Relaxed structures from a DFT study of interstitial O near the interface of amorphous Al2O3 on amorphous InGaZn4O7

They can include metastable forms and reference structures, such as a clean host or a free molecule. Learned potentials proposed many of the starting structures, and made any amorphous part.

A periodic cell (Al52Ga11In11O156Zn44), relaxed in r2SCAN:
274
Lattice="11 0 0 0 11 0 0 0 25.5228" pbc="T T T"
Al 3.654 1.346 0.032
Zn 3.586 4.412 0.054
O 5.613 4.051 0.196
O 8.471 7.694 0.205
Zn 0.587 1.245 0.325
Zn 2.201 6.997 0.416
Zn 10.445 7.823 0.406
Zn 5.066 8.703 0.396
Ga 6.644 0.488 0.545
Al 10.982 4.44 0.467
O 6.972 9.712 0.602
In 7.209 5.792 0.658
O 3.183 8.849 0.79
Zn 8.616 2.451 1.28
O 2.964 5.598 1.441
O 5.931 7.246 1.508
O 3.945 1.912 1.684
O 10.394 1.614 1.841
O 6.874 1.425 2.112
O 7.726 4.11 2.073
O 0.871 7.61 2.07
In 7.753 8.457 2.142
O 10.941 4.486 2.242
In 5.694 3.217 2.316
Zn 4.372 6.548 2.444
Zn 2.318 8.945 2.635
Zn 1.38 5.765 2.682
O 8.799 6.742 2.778
Zn 10.711 10.958 2.836
O 9.518 9.454 2.945
O 1.663 10.744 2.941
Ga 3.049 0.984 3.047
Zn 0.335 2.763 3.232
O 4.843 4.901 3.345
Zn 10.447 7.734 3.522
O 3.744 7.958 3.646
In 8.967 4.86 3.66
O 6.928 9.606 3.655
O 4.405 0.014 3.807
Zn 6.324 0.64 3.836
O 2.176 2.448 3.836
O 5.487 2.53 4.4
Zn 5.247 8.98 4.445
O 1.964 5.486 4.521
Ga 8.638 10.038 4.602
O 10.188 3.366 4.742
In 3.426 3.854 4.721
O 10.288 0.194 4.821
Zn 5.736 5.771 4.849
O 0.889 8.386 4.83
Zn 2.582 7.339 5.114
O 9.969 6.27 5.172
O 7.553 5.025 5.273
Zn 0.952 10.309 5.35
O 7.666 0.462 5.354
O 6.352 7.404 5.58
Zn 4.307 0.565 5.682
In 0.382 4.809 5.809
O 8.929 8.646 5.774
Zn 9.441 1.608 5.919
Ga 8.132 6.873 5.917
O 4.666 4.677 6.124
O 2.457 0.256 6.176
In 6.47 3.259 6.192
O 5.045 9.783 6.211
In 10.739 7.911 6.616
O 1.87 3.583 6.679
O 3.277 7.744 6.854
Zn 6.644 10.82 6.905
O 5.405 1.482 7.037
Zn 1.557 1.657 7.047
O 8.216 2.481 7.155
Zn 5.386 8.175 7.254
O 0.774 9.52 7.401
Zn 2.885 9.626 7.388
O 0.617 6.165 7.486
O 10.736 1.499 7.598
O 8.754 6.925 7.748
Zn 4.708 5.133 8.004
O 6.276 4.054 8.226
Zn 2.38 6.804 8.248
O 6.762 9.622 8.414
Ga 2.007 3.846 8.543
O 5.617 6.777 8.547
Zn 4.264 1.197 8.578
Zn 9.735 2.878 8.55
Zn 0.071 10.842 8.626
Zn 7.017 2.36 8.793
O 2.592 2.126 8.902
Zn 7.328 5.642 8.858
O 3.871 10.314 8.93
Zn 10.272 5.733 8.972
O 3.146 5.132 9.153
In 8.349 8.525 9.173
O 8.819 4.483 9.343
O 0.424 4.001 9.431
O 9.542 10.15 9.681
O 5.715 1.399 9.934
O 2.376 7.738 9.871
O 8.585 2.051 10.068
Zn 5.708 10.235 10.069
O 1.181 10.97 10.244
O 10.446 7.16 10.269
O 7.542 7.08 10.435
Zn 5.536 7.285 10.406
In 2.861 9.616 10.691
Ga 8.584 0.381 10.813
In 2.152 1.701 10.981
Ga 8.439 3.686 11.104
Ga 1.091 7.272 11.068
Zn 3.48 5.114 11.232
O 6.616 3.913 11.335
O 4.782 8.852 11.252
O 7.213 10.335 11.315
Ga 5.425 2.481 11.383
Zn 0.426 4.402 11.388
Zn 10.802 9.99 11.407
O 3.722 3.191 11.531
Zn 8.992 6.952 11.746
O 3.493 0.32 11.812
O 9.621 4.941 11.84
O 4.949 6.145 11.948
O 1.713 5.774 12.049
O 1.206 8.823 12.051
O 9.791 0.43 12.183
O 0.735 2.662 12.167
O 9.41 8.655 12.65
Zn 6.48 5.306 12.765
O 8.454 2.639 12.868
Zn 4.741 7.848 12.982
Zn 7.747 9.582 13.011
O 5.646 1.617 13.113
Ga 10.185 1.99 13.135
Al 4.132 0.529 13.412
O 8.009 6.232 13.6
Zn 0.019 8.585 13.691
Zn 9.67 5.277 13.793
O 3.014 7.527 13.87
Zn 4.305 3.266 14.025
Al 2.006 6.068 14.018
Ga 7.113 2.418 14.101
Zn 1.579 2.669 14.143
O 6.352 8.325 14.09
O 2.712 4.418 14.216
O 0.219 6.664 14.215
O 3.205 1.655 14.292
O 6.181 4.067 14.316
O 4.233 9.977 14.324
O 0.204 1.236 14.417
O 10.512 3.712 14.386
O 7.21 10.646 14.586
O 1.244 9.618 14.836
Al 2.864 8.914 14.935
Al 7.575 7.31 14.961
Al 5.796 9.758 15.241
Al 0.364 10.985 15.554
O 7.805 1.888 15.748
O 9.055 7.799 15.837
O 9.707 10.402 15.943
Al 8.13 0.178 15.963
Al 5.886 4.77 16.037
O 4.333 5.682 15.985
O 1.817 6.006 15.977
Al 0.176 6.706 16.043
O 4.582 3.239 16.133
Al 10.749 3.752 16.105
Al 2.958 4.418 16.128
O 1.485 3.238 16.249
O 6.801 6.37 16.207
O 5.321 0.15 16.542
O 10.104 5.401 16.575
O 3.188 8.404 16.583
O 6.398 8.904 16.682
O 7.391 4.148 16.964
Al 9.723 8.952 16.967
O 0.889 0.516 17.067
Al 4.824 1.775 17.081
O 0.327 8.186 17.061
O 9.843 2.846 17.244
Al 3.489 6.482 17.379
Al 1.604 1.981 17.525
Al 7.951 2.519 17.516
Al 8.544 5.361 17.521
O 7.734 0.029 17.715
Al 6.407 7.451 17.769
Al 1.919 8.643 17.82
O 3.276 1.519 17.924
O 3.054 4.712 17.912
Al 6.078 10.248 17.969
O 6.156 2.32 18.177
O 5.008 6.545 18.404
O 7.775 6.599 18.541
O 2.397 7.177 18.61
O 9.466 9.428 18.663
O 2.219 10.022 18.832
O 1.083 2.919 18.925
O 5.95 8.811 19.047
O 8.768 1.904 19.107
Al 10.187 3.067 19.107
O 9.17 4.576 19.08
Al 8.931 0.14 19.238
Al 3.324 0.337 19.246
O 5.084 0.125 19.331
Al 2.502 4.168 19.467
Al 5.741 3.08 19.694
O 6.443 4.683 20.018
Al 5.174 5.915 20.046
O 3.941 3.088 20.076
O 1.121 5.258 20.075
Al 8.168 5.625 20.122
O 0.71 8.394 20.137
Al 9.984 8.507 20.066
O 10.67 0.235 20.266
Al 1.998 6.939 20.319
Al 1.179 10.122 20.413
O 9.305 7.002 20.461
Al 4.999 8.633 20.535
O 3.55 5.574 20.608
O 7.754 10.777 20.555
O 2.429 0.409 20.784
Al 6.103 0.324 20.879
O 10.522 3.007 20.957
O 3.265 8.335 20.957
O 5.916 2.06 21.126
O 5.829 7.152 21.148
Al 0.593 4.316 21.442
Al 10.75 1.403 21.683
O 9.533 9.174 21.666
O 5.293 9.942 21.654
Al 4.263 2.617 21.82
O 2.224 3.728 22.035
O 8.358 5.515 21.981
O 1.797 6.617 22.133
Al 9.01 7.269 22.195
Al 8.395 10.451 22.233
O 0.947 10.046 22.37
O 9.236 1.099 22.538
Al 3.292 5.34 22.482
Al 2.355 0.291 22.578
O 3.984 1.103 22.719
O 4.737 4.1 22.738
Al 2.921 8.067 22.733
O 1.093 1.608 22.945
O 6.822 0.304 22.959
O 10.79 4.758 22.979
Al 5.927 7.257 23.031
O 7.609 7.937 22.979
O 4.172 6.854 23.11
Al 8.973 4.502 23.233
O 10.411 7.457 23.305
O 7.535 3.357 23.371
Al 10.6 9.285 23.386
Al 5.063 10.543 23.377
Al 7.879 1.634 23.539
O 3.247 9.819 23.483
Al 0.809 6.312 23.67
Al 1.805 3.199 23.783
Al 6.035 4.245 23.931
O 8.939 9.912 23.915
O 2.308 5.066 24.076
O 6.413 5.931 24.142
O 5.744 8.863 24.101
O 1.912 7.835 24.236
O 3.308 2.75 24.636
Al 7.667 8.854 24.563
O 8.788 5.106 24.938
Al 2.106 9.556 25.006
O 5.057 0.374 25.093
O 0.28 9.511 25.105
O 7.978 1.431 25.257
O 0.839 3.09 25.308
O 9.447 3.817 25.274
O 2.208 0.326 25.443
O 0.313 6.062 25.433

A periodic cell (Al52Ga11In11O156Zn44, charge +2), relaxed in r2SCAN:
274
Lattice="11 0 0 0 11 0 0 0 25.5228" pbc="T T T"
O 2.251 0.291 0.088
Al 3.669 1.337 0.067
Zn 3.595 4.311 0.108
Zn 2.46 6.805 0.121
Zn 0.585 1.248 0.208
O 5.565 3.946 0.174
O 8.681 7.804 0.276
Al 10.859 4.51 0.409
Zn 5.149 8.625 0.387
Ga 6.699 0.502 0.505
Zn 10.646 7.944 0.489
O 7.005 9.713 0.584
O 3.252 8.761 0.749
In 7.823 5.784 0.971
Zn 8.713 2.523 1.175
O 3.055 5.609 1.446
O 6.114 7.187 1.448
O 3.971 1.918 1.717
O 10.452 1.601 1.819
O 6.89 1.392 2.09
In 7.806 8.513 2.144
O 7.81 3.99 2.219
O 10.97 4.49 2.214
O 0.86 7.649 2.154
In 5.753 3.199 2.277
Zn 4.538 6.525 2.371
Zn 1.424 5.791 2.577
Zn 2.404 8.873 2.558
O 8.74 6.637 2.745
Zn 10.717 10.95 2.772
Ga 3.079 0.961 3.043
O 9.584 9.397 3.015
O 1.704 10.669 3.046
Zn 0.378 2.781 3.183
O 4.927 4.883 3.345
Zn 10.52 7.697 3.594
O 3.845 7.918 3.618
O 7.002 9.642 3.693
Zn 6.371 0.64 3.817
In 9.022 4.798 3.774
O 4.438 10.995 3.832
O 2.199 2.412 3.858
O 5.543 2.489 4.396
Zn 5.303 8.971 4.418
O 2.018 5.506 4.471
Ga 8.719 10.043 4.644
In 3.461 3.867 4.651
O 10.347 0.201 4.812
O 10.274 3.358 4.789
Zn 5.781 5.778 4.855
O 0.986 8.398 4.921
O 10.007 6.322 5.128
Zn 2.678 7.341 5.097
Zn 1.131 10.357 5.076
O 7.595 5.038 5.348
O 7.742 0.481 5.391
O 6.384 7.413 5.607
Zn 4.333 0.553 5.695
In 0.465 4.858 5.785
Zn 9.483 1.592 5.936
O 8.962 8.674 5.857
Ga 8.166 6.89 5.959
O 4.695 4.648 6.1
O 2.478 0.226 6.193
In 6.482 3.248 6.165
O 5.127 9.785 6.188
In 10.803 7.986 6.649
O 1.893 3.581 6.676
O 3.361 7.766 6.878
Zn 6.691 10.819 6.912
Zn 1.549 1.658 6.985
O 5.431 1.463 7.057
O 8.223 2.475 7.16
Zn 5.399 8.206 7.272
Zn 2.807 9.619 7.442
O 0.645 6.194 7.469
O 10.735 1.5 7.587
O 0.835 9.45 7.624
O 8.757 6.897 7.779
Zn 4.706 5.103 7.974
O 6.302 4.053 8.215
Zn 2.401 6.811 8.249
O 6.72 9.546 8.399
Ga 2.013 3.824 8.537
O 5.633 6.747 8.517
Zn 4.25 1.196 8.583
Zn 9.764 2.892 8.568
Zn 0.072 10.87 8.651
Zn 7.02 2.346 8.783
O 2.57 2.096 8.902
Zn 7.333 5.632 8.864
Zn 10.28 5.746 8.943
O 3.883 10.298 8.94
O 3.159 5.116 9.127
In 8.371 8.51 9.195
O 8.821 4.491 9.345
O 0.418 4.014 9.406
O 9.516 10.171 9.661
O 5.721 1.398 9.925
O 2.417 7.699 9.902
O 8.579 2.056 10.053
Zn 5.682 10.223 10.063
O 10.427 7.167 10.257
O 1.157 10.976 10.29
O 7.523 7.059 10.425
Zn 5.514 7.261 10.389
In 2.838 9.603 10.704
Ga 8.56 0.387 10.794
In 2.155 1.703 11.003
Ga 8.42 3.68 11.112
Ga 1.075 7.263 11.056
Zn 3.457 5.118 11.224
O 4.785 8.839 11.232
O 6.596 3.924 11.309
O 7.206 10.291 11.262
Ga 5.413 2.485 11.378
Zn 0.411 4.394 11.378
Zn 10.776 9.997 11.428
O 3.709 3.195 11.504
Zn 8.975 6.933 11.746
O 3.513 0.305 11.789
O 9.608 4.934 11.834
O 4.937 6.152 11.93
O 1.694 5.766 12.034
O 1.185 8.818 12.038
O 9.736 0.42 12.189
O 0.705 2.655 12.152
O 9.406 8.666 12.614
O 8.426 2.634 12.844
Zn 6.466 5.301 12.758
Zn 4.738 7.846 12.986
Zn 7.741 9.594 12.999
O 5.633 1.616 13.095
Ga 10.16 1.992 13.136
Al 4.13 0.52 13.401
O 8.001 6.24 13.577
Zn 0.005 8.573 13.694
Zn 9.649 5.26 13.795
O 3.004 7.517 13.857
Zn 4.285 3.265 14.032
Al 1.981 6.061 14.01
Ga 7.093 2.416 14.093
Zn 1.556 2.66 14.142
O 6.36 8.344 14.058
O 2.685 4.41 14.201
O 0.19 6.654 14.189
O 3.185 1.651 14.256
O 6.16 4.069 14.303
O 4.227 9.965 14.314
O 0.201 1.207 14.383
O 10.472 3.68 14.381
O 7.198 10.678 14.549
O 1.237 9.606 14.827
Al 7.561 7.315 14.95
Al 2.857 8.9 14.934
Al 5.802 9.772 15.225
Al 0.345 10.968 15.54
O 7.797 1.905 15.729
O 9.067 7.768 15.806
Al 8.121 0.193 15.941
O 9.685 10.385 15.912
Al 5.869 4.767 16.035
O 4.294 5.663 15.989
O 1.776 5.997 15.953
Al 0.129 6.708 16.025
O 4.552 3.239 16.117
Al 10.719 3.739 16.104
Al 2.907 4.419 16.12
O 1.456 3.227 16.233
O 6.715 6.395 16.157
O 5.31 0.155 16.524
O 10.087 5.384 16.566
O 3.168 8.379 16.58
O 6.468 8.929 16.648
O 7.379 4.162 16.959
O 0.303 8.185 17.043
Al 9.693 8.942 16.953
O 0.848 0.529 17.055
Al 4.803 1.779 17.071
O 9.817 2.842 17.253
Al 3.466 6.494 17.378
Al 1.583 1.987 17.527
Al 7.928 2.507 17.52
Al 8.561 5.33 17.557
O 7.727 0.092 17.695
Al 6.391 7.456 17.742
Al 1.885 8.632 17.819
O 3.256 1.521 17.906
O 3.005 4.716 17.91
Al 6.086 10.273 17.948
O 6.123 2.344 18.167
O 4.989 6.537 18.381
O 7.758 6.592 18.504
O 2.377 7.171 18.608
O 9.427 9.441 18.639
O 2.201 10.034 18.796
O 1.065 2.934 18.914
O 5.894 8.822 18.979
O 8.744 1.923 19.127
Al 10.172 3.071 19.128
O 9.16 4.579 19.104
Al 8.927 0.16 19.235
Al 3.313 0.342 19.228
O 5.074 0.126 19.329
Al 2.449 4.179 19.492
Al 5.713 3.107 19.687
O 6.41 4.71 20.032
Al 5.139 5.945 20.037
Al 9.942 8.518 20.045
O 3.905 3.104 20.088
O 1.067 5.282 20.083
O 0.671 8.397 20.078
O 10.667 0.25 20.247
Al 8.146 5.604 20.159
Al 1.944 6.946 20.311
O 9.238 7.025 20.446
Al 1.166 10.118 20.393
Al 4.931 8.697 20.462
O 7.738 10.771 20.532
O 3.518 5.589 20.617
O 2.424 0.413 20.758
Al 6.102 0.334 20.884
O 3.21 8.381 20.924
O 10.525 3.03 20.959
O 5.909 2.075 21.105
O 5.782 7.231 21.085
Al 0.486 4.4 21.485
O 9.527 9.189 21.647
O 5.28 9.941 21.649
Al 10.747 1.427 21.661
Al 4.277 2.605 21.808
O 8.394 5.494 22
O 2.112 3.808 22.078
O 1.756 6.645 22.136
Al 8.992 7.26 22.188
Al 8.397 10.464 22.212
O 0.982 9.993 22.324
Al 2.359 0.287 22.545
O 9.236 1.102 22.501
Al 3.25 5.358 22.493
O 3.981 1.114 22.712
Al 2.857 8.126 22.695
O 4.66 4.061 22.778
O 6.82 0.329 22.931
O 1.088 1.57 22.94
Al 5.866 7.444 22.905
O 7.597 7.944 22.993
O 10.719 4.843 23.053
O 4.141 6.92 23.086
O 10.375 7.497 23.308
O 7.492 3.351 23.403
Al 10.609 9.311 23.367
Al 5.065 10.577 23.38
Al 7.899 1.649 23.509
Al 8.832 4.644 23.507
O 3.243 9.861 23.497
Al 0.74 6.354 23.668
Al 1.723 3.21 23.776
O 6.227 5.913 23.863
O 8.952 9.941 23.893
Al 5.974 4.136 23.969
O 2.338 5.128 24.133
O 5.746 8.911 24.086
O 1.874 7.892 24.21
O 7.552 5.74 24.427
Al 7.75 8.847 24.581
O 3.156 2.704 24.694
Al 2.148 9.565 25.029
O 5.096 0.433 25.078
O 0.318 9.617 25.081
O 8.06 1.441 25.233
O 0.611 3.113 25.187
O 9.203 4.357 25.367
O 0.36 6.131 25.462

A periodic cell (Al52Ga11In11O156Zn44, charge -1, net moment 1 μB), relaxed in r2SCAN:
274
Lattice="11 0 0 0 11 0 0 0 25.5228" pbc="T T T"
O 2.213 0.318 0.037
Al 3.634 1.369 0.052
Zn 3.556 4.381 0.052
Zn 0.553 1.25 0.249
O 5.516 3.957 0.181
O 8.606 7.909 0.26
Al 10.829 4.458 0.433
Zn 2.261 6.963 0.374
Zn 10.557 7.947 0.385
Zn 5.116 8.636 0.408
Ga 6.621 0.506 0.568
In 7.774 5.822 0.644
O 6.911 9.723 0.629
O 3.227 8.837 0.78
Zn 8.667 2.543 1.152
O 3.016 5.611 1.446
O 6.098 7.153 1.412
O 3.924 1.931 1.707
O 10.415 1.586 1.838
O 6.839 1.433 2.127
O 7.713 4.082 2.125
O 0.915 7.622 2.054
In 7.76 8.468 2.149
O 10.956 4.476 2.227
In 5.704 3.244 2.277
Zn 4.53 6.516 2.349
Zn 1.413 5.735 2.621
O 8.822 6.625 2.57
Zn 2.391 8.919 2.613
Zn 10.691 10.942 2.81
Ga 3.054 0.973 3.049
O 9.553 9.386 3.004
O 1.674 10.693 3.051
Zn 0.341 2.759 3.197
O 4.864 4.896 3.358
Zn 10.505 7.681 3.477
O 3.829 7.91 3.601
In 8.965 4.831 3.667
O 6.968 9.591 3.687
Zn 6.342 0.641 3.831
O 4.42 10.993 3.798
O 2.168 2.425 3.857
O 5.446 2.518 4.43
Zn 5.258 8.991 4.442
O 1.981 5.481 4.487
Ga 8.671 10.028 4.64
O 10.209 3.376 4.748
In 3.447 3.844 4.694
O 10.308 0.186 4.822
O 0.958 8.385 4.814
Zn 5.745 5.782 4.852
O 9.968 6.329 5.079
Zn 2.649 7.314 5.069
Zn 1.073 10.345 5.17
O 7.573 5.037 5.293
O 7.678 0.458 5.362
O 6.378 7.41 5.588
Zn 4.342 0.599 5.667
In 0.397 4.84 5.768
Zn 9.454 1.607 5.915
Ga 8.15 6.877 5.944
O 8.936 8.67 5.867
O 4.662 4.689 6.121
O 2.487 0.277 6.159
In 6.463 3.266 6.191
O 5.043 9.789 6.212
In 10.804 7.973 6.569
O 1.856 3.593 6.673
O 3.294 7.729 6.832
Zn 6.651 10.808 6.908
Zn 1.54 1.661 7.003
O 5.432 1.475 7.067
O 8.22 2.494 7.144
Zn 5.389 8.171 7.251
O 0.597 6.19 7.443
O 0.836 9.517 7.438
Zn 2.9 9.63 7.359
O 10.735 1.5 7.6
O 8.729 6.869 7.766
Zn 4.696 5.134 8
O 6.262 4.047 8.23
Zn 2.373 6.811 8.226
O 6.768 9.607 8.417
Zn 9.723 2.881 8.543
Ga 1.999 3.838 8.532
Zn 4.253 1.19 8.58
O 5.606 6.774 8.552
Zn 0.084 10.841 8.614
Zn 7.001 2.343 8.778
O 2.583 2.121 8.896
Zn 7.316 5.632 8.857
Zn 10.254 5.738 8.939
O 3.878 10.302 8.925
O 3.13 5.132 9.143
In 8.364 8.506 9.158
O 0.413 4.018 9.414
O 8.81 4.475 9.352
O 9.542 10.144 9.668
O 5.705 1.391 9.941
O 2.375 7.726 9.863
O 8.569 2.042 10.059
Zn 5.708 10.226 10.066
O 1.183 10.969 10.244
O 10.436 7.152 10.256
O 7.539 7.083 10.438
Zn 5.536 7.283 10.41
In 2.858 9.609 10.679
Ga 8.578 0.371 10.801
In 2.154 1.697 10.98
Ga 8.428 3.677 11.101
Ga 1.082 7.264 11.053
Zn 3.473 5.111 11.227
O 6.608 3.908 11.346
O 4.776 8.847 11.257
O 7.206 10.336 11.32
Ga 5.42 2.476 11.389
Zn 0.412 4.398 11.374
Zn 10.801 9.99 11.393
O 3.716 3.187 11.517
Zn 8.987 6.947 11.747
O 3.487 0.309 11.818
O 9.609 4.934 11.843
O 1.703 5.768 12.038
O 4.944 6.14 11.951
O 1.199 8.816 12.036
O 9.791 0.429 12.166
O 0.731 2.66 12.159
O 9.404 8.656 12.643
Zn 6.475 5.303 12.775
O 8.446 2.628 12.867
Zn 4.737 7.843 12.988
Zn 7.741 9.579 13.014
O 5.639 1.613 13.121
Ga 10.182 1.983 13.131
Al 4.127 0.521 13.417
O 8.005 6.232 13.61
Zn 0.016 8.593 13.68
Zn 9.663 5.266 13.795
O 3.004 7.524 13.866
Al 1.988 6.065 14.011
Ga 7.111 2.413 14.109
Zn 1.571 2.662 14.146
Zn 4.303 3.262 14.051
O 6.349 8.32 14.101
O 2.715 4.421 14.207
O 0.197 6.67 14.187
O 3.199 1.652 14.291
O 6.18 4.065 14.326
O 4.233 9.971 14.336
O 0.196 1.212 14.406
O 10.512 3.695 14.374
O 7.219 10.636 14.596
O 1.242 9.609 14.836
Al 2.86 8.903 14.943
Al 7.578 7.31 14.977
Al 5.8 9.757 15.256
Al 0.356 10.973 15.562
O 7.799 1.88 15.753
O 1.778 5.998 15.946
O 9.066 7.794 15.852
Al 8.136 0.172 15.978
O 4.327 5.691 15.991
Al 0.137 6.718 16.018
O 9.709 10.386 15.981
O 4.578 3.243 16.143
Al 10.744 3.748 16.097
Al 2.936 4.444 16.127
Al 5.881 4.769 16.052
O 1.484 3.241 16.233
O 6.806 6.365 16.221
O 5.328 0.147 16.548
O 10.082 5.392 16.535
O 3.179 8.389 16.589
O 6.414 8.902 16.693
O 7.386 4.143 16.973
Al 9.709 8.939 17.027
O 0.901 0.526 17.056
Al 4.823 1.774 17.089
O 0.318 8.176 17.061
O 9.845 2.832 17.232
Al 3.511 6.492 17.405
Al 1.607 1.992 17.52
Al 7.95 2.515 17.526
Al 8.541 5.367 17.514
O 7.743 0.029 17.726
Al 6.432 7.457 17.799
Al 1.899 8.623 17.826
O 3.273 1.513 17.916
O 3.038 4.734 17.911
Al 6.087 10.254 17.987
O 6.148 2.318 18.184
O 5.026 6.546 18.413
O 7.821 6.616 18.546
O 2.405 7.176 18.626
O 9.443 9.391 18.73
O 2.192 10.005 18.828
O 1.088 2.954 18.898
O 9.208 4.598 19.046
O 8.764 1.916 19.107
Al 10.196 3.071 19.101
O 5.945 8.814 19.055
Al 3.305 0.321 19.232
O 5.067 0.123 19.329
Al 8.944 0.143 19.269
Al 2.482 4.194 19.475
Al 5.722 3.093 19.696
O 6.431 4.692 19.993
O 3.921 3.115 20.071
O 1.099 5.285 20.093
Al 8.196 5.574 20.149
Al 5.168 5.922 20.063
O 0.651 8.364 20.134
O 10.691 0.314 20.218
Al 9.902 8.476 20.202
Al 1.969 6.96 20.335
Al 1.138 10.118 20.405
Al 4.984 8.649 20.54
O 3.54 5.586 20.62
O 7.718 10.808 20.55
O 9.101 7.057 20.686
O 2.417 0.425 20.751
Al 6.073 0.346 20.892
O 10.544 3.028 20.93
O 3.249 8.348 20.962
O 5.884 2.082 21.13
O 5.799 7.165 21.16
Al 0.558 4.347 21.462
Al 10.716 1.437 21.664
O 9.637 9.421 21.652
O 5.262 9.958 21.661
Al 4.226 2.649 21.824
O 8.47 5.161 21.891
O 2.203 3.75 22.046
O 1.804 6.628 22.153
Al 8.374 10.49 22.229
O 1.024 10.009 22.325
Al 2.349 0.305 22.538
O 9.193 1.176 22.525
Al 3.278 5.361 22.503
Al 8.901 6.902 22.481
O 3.961 1.126 22.708
Al 2.897 8.101 22.74
O 4.705 4.115 22.768
O 1.06 1.592 22.93
O 7.598 8.009 22.934
O 6.789 0.324 22.954
Al 5.913 7.329 23.023
O 10.832 4.722 23.059
O 4.168 6.887 23.14
O 10.453 7.501 23.224
Al 10.577 9.318 23.287
Al 5.047 10.575 23.39
O 7.466 3.339 23.516
Al 8.969 4.423 23.459
O 3.25 9.851 23.508
Al 7.844 1.628 23.573
Al 0.797 6.333 23.686
Al 1.71 3.236 23.775
O 8.928 9.973 23.906
Al 5.985 4.227 23.995
O 2.303 5.099 24.105
O 6.403 5.94 24.125
O 5.743 8.899 24.103
O 8.579 6.019 24.152
O 1.907 7.856 24.258
O 3.175 2.731 24.649
Al 7.683 8.914 24.559
O 0.3 9.598 25.029
Al 2.127 9.582 25.014
O 5.053 0.441 25.082
O 0.677 3.106 25.242
O 8.012 1.363 25.278
O 9.204 4.064 25.411
O 0.257 6.093 25.437
